Relaxed surfaces of HfZr2N4 (Cmcm)

Miller indices refer to the conventional cell with roughly a = 3.1 Å, b = 10.5 Å, c = 10.6 Å. A slab's termination, or an adsorbate's site, needn't be the most stable one. Unless it was free, the lattice is the bulk crystal's, which may come from another functional.

A (001) slab (4 Hf, 16 N and 8 Zr atoms), relaxed in r2SCAN:
28
Lattice="3.1121 0 0 0 10.4323 0 0 0 25.4818" pbc="T T F"
N 1.556 0.133 7.435
Hf 0 9.397 7.949
N 1.556 7.837 8.664
Zr 1.556 1.528 9.044
N 0 2.822 8.985
Zr 0 6.601 9.551
N 0 10.289 9.852
N 1.556 5.293 10.349
Zr 0 3.715 10.848
Zr 1.556 9.22 10.907
N 0 7.658 11.316
N 1.556 2.317 11.478
Hf 1.556 6.439 12.618
N 1.556 10.208 12.669
N 0 4.992 12.813
Hf 0 1.223 12.864
N 0 7.533 14.004
N 1.556 2.442 14.166
Zr 0 4.004 14.574
Zr 1.556 8.931 14.633
N 0 0.076 15.133
N 1.556 5.073 15.63
Zr 1.556 1.385 15.931
Zr 0 6.744 16.438
N 1.556 8.038 16.497
N 0 2.62 16.818
Hf 1.556 4.181 17.533
N 0 5.349 18.047

A (001) slab (2 Hf, 8 N and 4 Zr atoms), relaxed in r2SCAN with the first 6 atoms held:
14
Lattice="3.1121 0 0 1.5561 5.2161 0 0 0 24.1442" pbc="T T F"
N 0 0 10.12
Zr 3.112 3.846 10.898
N 1.556 2.389 11.403
Hf 3.112 1.213 12.741
N 3.112 4.975 12.741
N 1.556 2.389 14.078
N 1.556 0.308 7.602
Hf 1.556 4.335 8.068
N 3.112 2.889 8.8
Zr 1.556 1.465 9.358
Zr 3.112 3.902 14.716
N 3.112 0.07 15.229
Zr 1.556 1.521 16.006
N 3.112 2.744 16.471
